Relaxed structures from a DFT study of CuCl adsorbed on Al-terminated θ-CuAl2(001) precovered with 2.7 Al per nm²

They can include metastable forms and reference structures, such as a clean host or a free molecule. Learned potentials proposed many of the starting structures, and made any amorphous part.

A slab (Al68ClCu25), relaxed in rev-vdW-DF2 with the first 48 atoms held:
94
Lattice="12.0884 0 0 0 12.0884 0 0 0 25" pbc="T T F"
Al 3.979 0.957 6
Al 10.023 0.957 6
Al 0.957 2.065 6
Al 7.001 2.065 6
Al 5.088 3.979 6
Al 11.132 3.979 6
Al 2.065 5.088 6
Al 8.11 5.088 6
Al 3.979 7.001 6
Al 10.023 7.001 6
Al 0.957 8.11 6
Al 7.001 8.11 6
Al 5.088 10.023 6
Al 11.132 10.023 6
Al 2.065 11.132 6
Al 8.11 11.132 6
Cu 0 0 7.218
Cu 6.044 0 7.218
Cu 3.022 3.022 7.218
Cu 9.066 3.022 7.218
Cu 0 6.044 7.218
Cu 6.044 6.044 7.218
Cu 3.022 9.066 7.218
Cu 9.066 9.066 7.218
Al 2.065 0.957 8.435
Al 8.11 0.957 8.435
Al 5.088 2.065 8.435
Al 11.132 2.065 8.435
Al 0.957 3.979 8.435
Al 7.001 3.979 8.435
Al 3.979 5.088 8.435
Al 10.023 5.088 8.435
Al 2.065 7.001 8.435
Al 8.11 7.001 8.435
Al 5.088 8.11 8.435
Al 11.132 8.11 8.435
Al 0.957 10.023 8.435
Al 7.001 10.023 8.435
Al 3.979 11.132 8.435
Al 10.023 11.132 8.435
Cu 0 0 9.653
Cu 6.044 0 9.653
Cu 3.022 3.022 9.653
Cu 9.066 3.022 9.653
Cu 0 6.044 9.653
Cu 6.044 6.044 9.653
Cu 3.022 9.066 9.653
Cu 9.066 9.066 9.653
Al 10.023 0.934 10.817
Al 3.989 0.977 10.847
Al 0.945 2.073 10.792
Al 6.976 2.087 10.846
Al 2.082 5.096 10.828
Al 8.123 5.096 10.83
Al 3.979 7.003 10.832
Al 10.018 6.982 10.822
Al 0.958 8.1 10.832
Al 6.998 8.107 10.85
Al 11.147 9.991 10.802
Al 8.106 11.114 10.822
Al 2.094 11.157 10.822
Al 5.076 3.997 10.863
Al 11.124 3.965 10.861
Al 5.1 10.025 10.87
Cu 6.051 0.039 12.083
Cu 3.027 3.043 12.126
Cu 9.051 2.994 12.084
Cu 0.012 6.014 12.132
Cu 6.048 6.05 12.057
Cu 9.084 9.039 12.105
Cu 3.023 9.086 12.131
Cu 0.009 12.055 12.094
Al 2.016 0.997 13.124
Al 0.893 3.878 13.071
Al 2.134 6.941 13.089
Al 11.139 8.083 13.131
Al 0.898 9.951 13.09
Al 10.06 11.08 13.115
Al 8.214 0.835 13.185
Al 11.169 1.929 13.239
Al 7.099 4.09 13.238
Al 10.039 5.151 13.227
Al 8.151 7.038 13.234
Al 5.051 8.16 13.199
Al 7.081 9.955 13.179
Al 3.85 11.182 13.208
Al 5.015 2.064 13.251
Al 3.986 5.079 13.3
Al 9.278 3.036 14.701
Al 6.065 6.277 14.742
Al 5.986 11.804 14.664
Cu 5.362 3.952 14.984
Al 6.919 2.044 15.348
Cl 5.912 2.937 17.132

A slab (Al68ClCu25), relaxed in rev-vdW-DF2 with the first 48 atoms held:
94
Lattice="12.0884 0 0 0 12.0884 0 0 0 25" pbc="T T F"
Al 3.979 0.957 6
Al 10.023 0.957 6
Al 0.957 2.065 6
Al 7.001 2.065 6
Al 5.088 3.979 6
Al 11.132 3.979 6
Al 2.065 5.088 6
Al 8.11 5.088 6
Al 3.979 7.001 6
Al 10.023 7.001 6
Al 0.957 8.11 6
Al 7.001 8.11 6
Al 5.088 10.023 6
Al 11.132 10.023 6
Al 2.065 11.132 6
Al 8.11 11.132 6
Cu 0 0 7.218
Cu 6.044 0 7.218
Cu 3.022 3.022 7.218
Cu 9.066 3.022 7.218
Cu 0 6.044 7.218
Cu 6.044 6.044 7.218
Cu 3.022 9.066 7.218
Cu 9.066 9.066 7.218
Al 2.065 0.957 8.435
Al 8.11 0.957 8.435
Al 5.088 2.065 8.435
Al 11.132 2.065 8.435
Al 0.957 3.979 8.435
Al 7.001 3.979 8.435
Al 3.979 5.088 8.435
Al 10.023 5.088 8.435
Al 2.065 7.001 8.435
Al 8.11 7.001 8.435
Al 5.088 8.11 8.435
Al 11.132 8.11 8.435
Al 0.957 10.023 8.435
Al 7.001 10.023 8.435
Al 3.979 11.132 8.435
Al 10.023 11.132 8.435
Cu 0 0 9.653
Cu 6.044 0 9.653
Cu 3.022 3.022 9.653
Cu 9.066 3.022 9.653
Cu 0 6.044 9.653
Cu 6.044 6.044 9.653
Cu 3.022 9.066 9.653
Cu 9.066 9.066 9.653
Al 3.963 0.946 10.826
Al 10.006 0.931 10.826
Al 0.932 2.072 10.808
Al 6.998 2.059 10.811
Al 5.061 3.982 10.815
Al 11.127 3.973 10.84
Al 2.059 5.104 10.823
Al 8.164 5.142 10.787
Al 0.944 8.116 10.808
Al 6.995 8.122 10.835
Al 11.125 10.002 10.82
Al 2.07 11.122 10.849
Al 8.087 11.113 10.845
Al 3.965 7.01 10.858
Al 10.044 7.046 10.943
Al 5.104 10.035 10.893
Cu 6.013 6.059 12.049
Cu 6.032 0.053 12.091
Cu 2.99 3.032 12.123
Cu 9.081 3.002 12.054
Cu 12.076 12.052 12.115
Cu 12.055 6.065 12.158
Cu 3.056 9.074 12.161
Cu 9.073 9.056 12.17
Al 6.937 3.953 12.946
Al 0.84 9.866 13.049
Al 2.058 0.923 13.095
Al 0.879 3.925 13.084
Al 2.07 6.979 13.119
Al 9.957 11.186 13.094
Al 11.169 1.957 13.247
Al 5.007 2.106 13.167
Al 3.904 5.06 13.236
Al 10.007 5.11 13.178
Al 5.185 8.225 13.213
Al 8.086 0.972 13.293
Al 8.024 7.077 13.262
Al 7.121 10.135 13.332
Al 3.937 11.149 13.275
Al 11.055 8.048 13.484
Al 9.261 2.944 14.735
Al 5.877 6.054 14.713
Al 5.967 0.026 14.784
Cu 8.124 5.108 14.838
Al 6.615 2.703 15.284
Cl 10.661 7.71 15.611

A slab (Al68ClCu25), relaxed in rev-vdW-DF2 with the first 48 atoms held:
94
Lattice="12.0884 0 0 0 12.0884 0 0 0 25" pbc="T T F"
Al 3.979 0.957 6
Al 10.023 0.957 6
Al 0.957 2.065 6
Al 7.001 2.065 6
Al 5.088 3.979 6
Al 11.132 3.979 6
Al 2.065 5.088 6
Al 8.11 5.088 6
Al 3.979 7.001 6
Al 10.023 7.001 6
Al 0.957 8.11 6
Al 7.001 8.11 6
Al 5.088 10.023 6
Al 11.132 10.023 6
Al 2.065 11.132 6
Al 8.11 11.132 6
Cu 0 0 7.218
Cu 6.044 0 7.218
Cu 3.022 3.022 7.218
Cu 9.066 3.022 7.218
Cu 0 6.044 7.218
Cu 6.044 6.044 7.218
Cu 3.022 9.066 7.218
Cu 9.066 9.066 7.218
Al 2.065 0.957 8.435
Al 8.11 0.957 8.435
Al 5.088 2.065 8.435
Al 11.132 2.065 8.435
Al 0.957 3.979 8.435
Al 7.001 3.979 8.435
Al 3.979 5.088 8.435
Al 10.023 5.088 8.435
Al 2.065 7.001 8.435
Al 8.11 7.001 8.435
Al 5.088 8.11 8.435
Al 11.132 8.11 8.435
Al 0.957 10.023 8.435
Al 7.001 10.023 8.435
Al 3.979 11.132 8.435
Al 10.023 11.132 8.435
Cu 0 0 9.653
Cu 6.044 0 9.653
Cu 3.022 3.022 9.653
Cu 9.066 3.022 9.653
Cu 0 6.044 9.653
Cu 6.044 6.044 9.653
Cu 3.022 9.066 9.653
Cu 9.066 9.066 9.653
Al 3.975 0.956 10.833
Al 10.021 0.961 10.821
Al 0.956 2.071 10.81
Al 6.982 2.073 10.829
Al 11.145 3.955 10.847
Al 2.072 5.088 10.83
Al 8.12 5.105 10.813
Al 3.972 6.973 10.836
Al 10.005 7.007 10.84
Al 0.966 8.107 10.842
Al 7.002 8.117 10.786
Al 11.152 10.023 10.824
Al 2.081 11.146 10.82
Al 8.113 11.144 10.812
Al 5.059 4.005 10.89
Al 5.104 10.018 10.86
Cu 12.077 0.001 12.114
Cu 3.026 3.042 12.14
Cu 9.081 3.014 12.064
Cu 6.038 6.046 12.117
Cu 12.071 6.034 12.146
Cu 3.05 9.053 12.136
Cu 9.108 9.114 12.112
Cu 6.038 12.085 12.075
Al 2.024 0.976 13.124
Al 0.904 3.902 13.096
Al 6.986 3.921 13.077
Al 9.951 5.21 13.133
Al 2.153 6.897 13.085
Al 5.193 8.175 13.08
Al 11.205 8.174 13.111
Al 0.974 10.023 13.134
Al 9.962 11.237 13.076
Al 5.021 2.033 13.184
Al 8.005 7.215 13.194
Al 3.845 11.142 13.221
Al 8.067 0.965 13.294
Al 11.143 1.993 13.266
Al 7.119 10.041 13.255
Al 4.003 5.036 13.393
Al 9.174 3.057 14.721
Al 5.893 11.886 14.713
Cu 8.211 5.37 14.813
Al 6.675 2.222 15.396
Al 5.57 4.528 15.427
Cl 6.753 6.15 16.501

A slab (Al68ClCu25), relaxed in rev-vdW-DF2 with the first 48 atoms held:
94
Lattice="12.0884 0 0 0 12.0884 0 0 0 25" pbc="T T F"
Al 3.979 0.957 6
Al 10.023 0.957 6
Al 0.957 2.065 6
Al 7.001 2.065 6
Al 5.088 3.979 6
Al 11.132 3.979 6
Al 2.065 5.088 6
Al 8.11 5.088 6
Al 3.979 7.001 6
Al 10.023 7.001 6
Al 0.957 8.11 6
Al 7.001 8.11 6
Al 5.088 10.023 6
Al 11.132 10.023 6
Al 2.065 11.132 6
Al 8.11 11.132 6
Cu 0 0 7.218
Cu 6.044 0 7.218
Cu 3.022 3.022 7.218
Cu 9.066 3.022 7.218
Cu 0 6.044 7.218
Cu 6.044 6.044 7.218
Cu 3.022 9.066 7.218
Cu 9.066 9.066 7.218
Al 2.065 0.957 8.435
Al 8.11 0.957 8.435
Al 5.088 2.065 8.435
Al 11.132 2.065 8.435
Al 0.957 3.979 8.435
Al 7.001 3.979 8.435
Al 3.979 5.088 8.435
Al 10.023 5.088 8.435
Al 2.065 7.001 8.435
Al 8.11 7.001 8.435
Al 5.088 8.11 8.435
Al 11.132 8.11 8.435
Al 0.957 10.023 8.435
Al 7.001 10.023 8.435
Al 3.979 11.132 8.435
Al 10.023 11.132 8.435
Cu 0 0 9.653
Cu 6.044 0 9.653
Cu 3.022 3.022 9.653
Cu 9.066 3.022 9.653
Cu 0 6.044 9.653
Cu 6.044 6.044 9.653
Cu 3.022 9.066 9.653
Cu 9.066 9.066 9.653
Al 9.985 0.924 10.791
Al 3.959 0.973 10.821
Al 6.998 2.012 10.827
Al 0.941 2.068 10.804
Al 5.088 3.96 10.788
Al 11.13 3.961 10.837
Al 2.09 5.114 10.787
Al 8.158 5.112 10.812
Al 10.036 6.992 10.835
Al 0.979 8.108 10.849
Al 5.101 10.01 10.794
Al 11.14 9.995 10.818
Al 2.056 11.139 10.797
Al 4.013 7.013 10.851
Al 7.003 8.1 10.904
Al 8.057 11.099 10.866
Cu 5.996 0.001 12.123
Cu 12.048 0 12.106
Cu 9.087 2.978 12.055
Cu 2.986 3.079 12.123
Cu 0.025 6.014 12.136
Cu 6.077 6.003 12.069
Cu 9.082 9.039 12.135
Cu 3.086 9.097 12.226
Al 6.956 3.846 12.917
Al 0.805 3.888 13.065
Al 2.155 6.854 13.075
Al 0.858 9.937 13.092
Al 9.997 11.222 13.074
Al 4.948 2.068 13.238
Al 10.036 5.126 13.212
Al 11.134 8.054 13.169
Al 3.442 11.536 13.171
Al 4.092 4.941 13.324
Al 8.12 7.021 13.261
Cu 5.225 9.948 13.334
Al 8.011 1.027 13.401
Al 1.664 1.333 13.388
Al 10.985 1.903 13.377
Al 4.816 7.608 13.611
Al 7.56 10.288 13.591
Al 9.04 3.179 14.748
Al 6.301 5.718 14.822
Al 5.807 12.025 14.767
Al 6.367 2.918 15.351
Cl 5.39 11.65 16.843

A slab (Al68ClCu25), relaxed in rev-vdW-DF2 with the first 48 atoms held:
94
Lattice="12.0884 0 0 0 12.0884 0 0 0 25" pbc="T T F"
Al 3.979 0.957 6
Al 10.023 0.957 6
Al 0.957 2.065 6
Al 7.001 2.065 6
Al 5.088 3.979 6
Al 11.132 3.979 6
Al 2.065 5.088 6
Al 8.11 5.088 6
Al 3.979 7.001 6
Al 10.023 7.001 6
Al 0.957 8.11 6
Al 7.001 8.11 6
Al 5.088 10.023 6
Al 11.132 10.023 6
Al 2.065 11.132 6
Al 8.11 11.132 6
Cu 0 0 7.218
Cu 6.044 0 7.218
Cu 3.022 3.022 7.218
Cu 9.066 3.022 7.218
Cu 0 6.044 7.218
Cu 6.044 6.044 7.218
Cu 3.022 9.066 7.218
Cu 9.066 9.066 7.218
Al 2.065 0.957 8.435
Al 8.11 0.957 8.435
Al 5.088 2.065 8.435
Al 11.132 2.065 8.435
Al 0.957 3.979 8.435
Al 7.001 3.979 8.435
Al 3.979 5.088 8.435
Al 10.023 5.088 8.435
Al 2.065 7.001 8.435
Al 8.11 7.001 8.435
Al 5.088 8.11 8.435
Al 11.132 8.11 8.435
Al 0.957 10.023 8.435
Al 7.001 10.023 8.435
Al 3.979 11.132 8.435
Al 10.023 11.132 8.435
Cu 0 0 9.653
Cu 6.044 0 9.653
Cu 3.022 3.022 9.653
Cu 9.066 3.022 9.653
Cu 0 6.044 9.653
Cu 6.044 6.044 9.653
Cu 3.022 9.066 9.653
Cu 9.066 9.066 9.653
Al 8.146 5.093 10.713
Al 10.052 7.004 10.699
Al 9.99 0.894 10.797
Al 3.955 0.953 10.83
Al 0.932 2.071 10.784
Al 6.981 2.072 10.794
Al 11.137 3.961 10.839
Al 2.068 5.099 10.825
Al 3.981 6.987 10.846
Al 0.939 8.123 10.798
Al 5.106 10.039 10.808
Al 11.112 10.007 10.817
Al 2.062 11.166 10.816
Al 5.066 4.039 10.884
Al 6.988 8.102 10.895
Al 8.065 11.073 10.868
Cu 6.013 0.034 12.079
Cu 9.143 2.945 12.054
Cu 3.004 3.032 12.125
Cu 12.066 6.011 12.138
Cu 2.972 9.133 12.1
Cu 12.043 12.075 12.104
Cu 9.023 8.958 12.233
Cu 6.1 6.092 12.266
Al 7.11 3.881 12.957
Al 8.8 6.459 12.957
Al 5.022 8.374 13.034
Al 2.006 0.949 13.125
Al 5.059 2.146 13.076
Al 0.911 3.795 13.066
Al 2.019 7.068 13.123
Al 11.252 8.184 13.07
Al 9.985 11.11 13.102
Al 8.091 0.911 13.246
Al 0.964 10.087 13.165
Al 3.904 11.18 13.245
Al 11.053 1.849 13.347
Al 3.77 5.118 13.258
Al 7.171 10.326 13.464
Al 10.521 4.61 13.6
Cu 7.18 7.945 13.836
Al 5.852 0.129 14.803
Al 9.036 2.871 14.835
Al 5.88 5.351 14.807
Al 6.398 2.767 15.338
Cl 6.77 6.948 16.082
